Relaxed structures: amorphous Hf57Al43 oxynitride with 22% N

A learned potential made each cell by melting and quenching, and DFT then relaxed it at 0 K.

A cell of the glass, with its volume free (Al17Hf21N13O48), relaxed in r2SCAN+rVV10:
99
Lattice="10.6223 0 0 0 10.6223 0 0 0 10.6223" pbc="T T T"
Hf 0.655 1.417 0.127
N 0.941 9.975 0.106
Al 7.274 1.655 0.211
O 4.419 0.046 0.359
O 2.49 2.081 0.425
O 5.804 2.616 0.357
Hf 10.42 8.027 0.533
Al 2.386 3.84 0.886
Hf 2.761 9.386 0.912
N 6.141 5.496 0.97
O 1.757 7.595 1.187
Al 8.009 5.713 1.313
O 8.952 4.19 1.374
Hf 4.202 1.726 1.566
O 9.134 9.029 1.768
O 7.617 1.101 1.851
O 1.203 4.683 1.889
Hf 5.816 7.428 1.969
O 0.295 1.771 2.064
N 3.748 3.708 2.227
O 4.091 8.453 2.222
O 10.376 6.851 2.337
Al 7.931 10.109 2.447
Al 5.353 4.619 2.454
Al 1.457 6.382 2.465
N 2.883 0.367 2.559
O 7.802 6.736 2.744
O 6.423 9.246 2.707
Hf 10.173 3.579 2.915
O 5.421 1.252 3.138
O 6.71 3.848 3.337
Al 1.469 1.269 3.448
Al 7.111 2.117 3.447
N 5.332 6.161 3.503
Hf 4.532 9.999 3.52
O 8.981 2.2 3.743
Hf 9.35 7.985 3.665
Al 2.728 4.178 3.754
O 1.38 3.041 3.994
N 2.42 6.007 3.963
O 8.668 9.92 4.055
O 9.398 4.87 4.298
Hf 7.21 5.63 4.55
O 0.554 8.097 4.556
O 3.071 9.385 4.808
N 0.631 0.498 4.891
O 4.025 4.104 5.037
Al 4.252 5.956 4.997
O 7.119 1.634 5.148
O 8.134 7.429 5.169
Al 1.302 9.479 5.305
Hf 9.209 0.855 5.359
O 5.573 9.847 5.351
Al 1.731 6.898 5.452
O 3.048 1.326 5.734
N 5.842 6.363 6.04
Al 6.316 0.595 6.22
Hf 9.706 4.404 6.29
O 0.431 6.067 6.298
O 3.257 6.511 6.338
O 7.77 4.736 6.395
Hf 6.645 8.148 6.453
N 9.861 2.413 6.607
Hf 4.053 2.9 6.658
Hf 3.657 10.111 6.668
Hf 1.19 1.609 6.862
N 1.929 8.615 6.938
O 7.729 10.464 6.917
O 10.179 10.202 7.055
O 5.053 1.11 7.269
N 2.236 3.249 7.458
Al 6.549 5.409 7.603
N 5.032 8.861 7.715
O 5.346 3.925 7.812
Al 0.516 6.449 8.014
O 7.528 7.205 7.987
O 2.411 0.3 8.073
O 10.031 5.075 8.246
Hf 3.673 7.218 8.189
Hf 0.884 9.598 8.49
Hf 8.788 0.401 8.575
O 2.063 5.954 8.659
O 0.138 1.059 8.816
O 5.206 6.164 8.839
Al 2.047 4.221 8.935
O 7.407 4.517 9.143
O 0.292 7.746 9.13
O 8.956 9.285 9.514
O 6.919 0.432 9.594
Al 7.97 7.716 9.599
Hf 5.403 9.623 9.599
O 3.53 8.529 9.838
Hf 9.261 4.301 9.893
Hf 5.448 4.418 9.929
O 8.838 2.132 10.081
O 0.755 3.658 10.107
O 3.39 4.329 10.127
O 6.511 8.273 10.549
N 8.954 6.484 10.562

A cell of the glass, with its volume free (Al16Hf23N14O49), relaxed in r2SCAN+rVV10:
102
Lattice="10.6358 0 0 0 10.6358 0 0 0 10.6358" pbc="T T T"
Hf 7.188 0.794 0.04
Hf 2.721 6.2 0.34
O 4.593 7.184 0.273
O 4.409 2.785 0.392
O 2.33 8.273 0.43
Hf 0.25 0.676 0.464
N 5.244 10.563 0.562
N 6.935 5.403 0.715
O 2.271 0.398 0.873
Hf 0.454 3.924 1.214
Al 8.097 4.073 1.15
O 9.44 7.197 1.203
O 7.405 2.444 1.302
Hf 8.329 8.75 1.414
O 6.271 8.366 1.745
O 10.07 9.985 1.732
N 3.903 5.175 1.761
Hf 5.59 6.351 1.921
O 0.151 2.034 1.971
N 1.259 5.796 1.968
O 7.379 0.068 2.131
Hf 2.217 9.36 2.127
Hf 4.293 3.222 2.383
O 9.361 4.296 2.397
Al 5.624 10.049 2.403
O 2.235 3.238 2.568
Al 10.489 6.843 2.557
O 3.967 9.504 2.921
N 4.977 1.249 3.2
O 0.81 8.249 3.162
Hf 6.914 1.781 3.282
O 6.228 3.689 3.298
Hf 2.68 5.546 3.53
O 8.753 8.567 3.483
Al 10.391 9.683 3.522
O 4.09 7.02 3.558
N 1.539 0.09 3.673
O 6.564 6.384 3.834
Hf 1.107 2.135 3.867
O 9.671 6.229 4.02
Al 9.588 4.415 4.187
O 6.244 9.62 4.247
O 4.006 4.233 4.347
O 9.777 2.578 4.444
Hf 3.602 0.208 4.546
O 0.822 4.359 4.539
Al 8.109 6.578 4.76
O 9.405 10.493 4.775
Hf 5.352 7.838 4.91
Al 7.946 9.381 4.862
O 2.69 1.955 5.181
O 7.186 1.689 5.282
Hf 5.833 4.446 5.282
N 8.088 4.753 5.477
O 2.114 6.521 5.456
N 3.778 9.014 5.695
N 7.464 7.9 5.906
Hf 9.138 1.513 6.04
Al 1.179 5.164 6.069
O 5.16 6.183 6.279
Al 2.499 7.93 6.396
O 4.401 0.705 6.548
Al 3.554 2.525 6.659
N 5.318 3.178 6.827
O 2.333 4.071 6.824
O 10.449 5.89 6.917
O 0.231 1.182 6.969
N 8.235 10.532 7.143
Hf 6.368 1.143 7.228
O 1.422 9.008 7.305
Hf 8.68 4.622 7.435
Al 4.118 9.713 7.4
O 8.379 2.572 7.7
Hf 7.622 8.691 7.844
O 3.513 7.724 7.942
Hf 10.468 10.122 7.895
Al 4.714 6.422 8
O 9.601 8.335 7.997
O 5.784 9.686 7.976
O 10.47 3.718 8.054
Al 10.368 6.824 8.428
O 6.844 4.627 8.518
N 3.334 2.265 8.555
Hf 1.816 3.581 8.707
O 6.197 7.171 8.785
O 8.812 6.132 8.914
Hf 5.171 3.467 8.994
O 3.952 5.19 9.04
O 3.452 9.895 9.081
N 6.113 1.632 9.176
Al 9.656 2.598 9.204
O 1.259 6.985 9.224
Al 2.039 8.644 9.247
O 0.727 9.905 9.64
Al 7.229 5.929 9.664
O 9.18 1.002 9.888
O 0.74 2.275 9.931
N 7.56 9.279 10.126
Hf 5.519 8.825 10.195
Hf 3.765 1.002 10.252
O 1.706 4.566 10.39
O 9.362 3.78 10.541

A cell of the glass, with its volume free (Al17Hf21N13O48), relaxed in r2SCAN+rVV10:
99
Lattice="10.4208 0 0 0 10.4208 0 0 0 10.4208" pbc="T T T"
Al 9.161 3.269 0.03
Al 2.183 0.263 0.153
Hf 6.457 5.681 0.251
Al 6.77 1.085 0.353
O 3.089 4.576 0.442
Hf 4.356 2.882 0.481
N 2.193 7.133 0.469
N 9.833 8.623 0.506
N 8.641 1.511 0.577
O 0.404 3.656 0.645
O 8.089 4.45 0.791
O 3.332 1.243 0.968
O 4.84 6.752 1.167
O 4.474 9.282 1.216
O 7.317 9.467 1.387
O 5.485 4.408 1.511
N 7.532 6.872 1.526
O 1.777 9.786 1.721
N 5.654 1.605 1.803
Al 1.787 8.037 1.943
Hf 3.392 5.571 2.086
Al 4.303 0.352 2.311
Hf 5.868 8.212 2.305
Al 8.35 5.182 2.408
Hf 9.014 8.36 2.462
Hf 9.049 1.617 2.61
O 0.673 1.722 2.63
O 3.649 3.538 2.699
Al 0.759 3.579 2.679
O 1.439 5.278 2.802
O 3.113 7.479 2.974
N 9.404 3.751 3.087
Hf 5.85 3.104 3.162
O 0.549 8.056 3.174
N 9.382 10.216 3.43
O 3.045 0.911 3.57
O 8.964 6.437 3.584
O 5.262 9.76 3.633
Hf 1.135 10.323 3.569
O 7.068 4.797 3.793
O 7.427 8.38 3.938
N 7.435 1.911 3.995
O 5.438 6.928 3.993
Al 3.127 2.583 4.08
O 1.572 3.246 4.467
Al 7.19 6.607 4.458
Hf 0.413 6.249 4.553
Hf 7.183 10.347 4.596
N 4.749 2.777 4.947
Hf 3.762 7.855 4.882
Hf 8.517 3.487 4.954
O 2.332 9.328 5.077
O 2.306 6.486 5.387
O 9.82 2.152 5.65
O 10.151 7.667 5.666
N 9.994 4.845 5.965
Al 0.797 3.428 6.066
Al 5.331 4.037 6.193
O 7.413 6.52 6.222
O 8.418 10.235 6.178
O 5.947 0.239 6.278
Al 4.817 1.521 6.319
O 4.697 5.622 6.395
O 7.141 3.927 6.472
O 2.512 4.036 6.789
O 3.222 1.04 6.926
N 4.099 8.191 6.917
O 0.479 10.042 6.967
Hf 9.246 8.596 7.091
Hf 2.438 9.513 7.197
Hf 2.709 5.997 7.36
Hf 9.698 1.19 7.498
O 5.086 2.852 7.519
Hf 8.637 5.343 7.548
O 0.894 2.425 7.578
Hf 5.747 7.015 7.577
O 7.096 8.604 7.63
Al 2.662 2.527 7.717
O 7.667 1.675 7.767
Al 7.057 10.419 7.772
O 1.498 7.755 7.962
Al 6.823 3.159 8.289
O 6.683 5.132 8.624
N 9.048 7.018 8.65
O 8.854 3.646 8.733
O 4.045 6.32 8.817
N 8.942 9.98 8.751
O 1.219 5.337 8.856
O 2.917 9.64 9.314
O 2.852 2.766 9.386
O 6.429 10.305 9.488
Hf 0.528 7.207 9.6
O 6.031 7.518 9.61
O 0.752 0.847 9.828
O 6.129 2.634 9.878
Al 1.701 4.04 9.95
Hf 7.795 8.579 9.865
Hf 3.905 7.979 10.089
Al 9.745 0.049 10.335
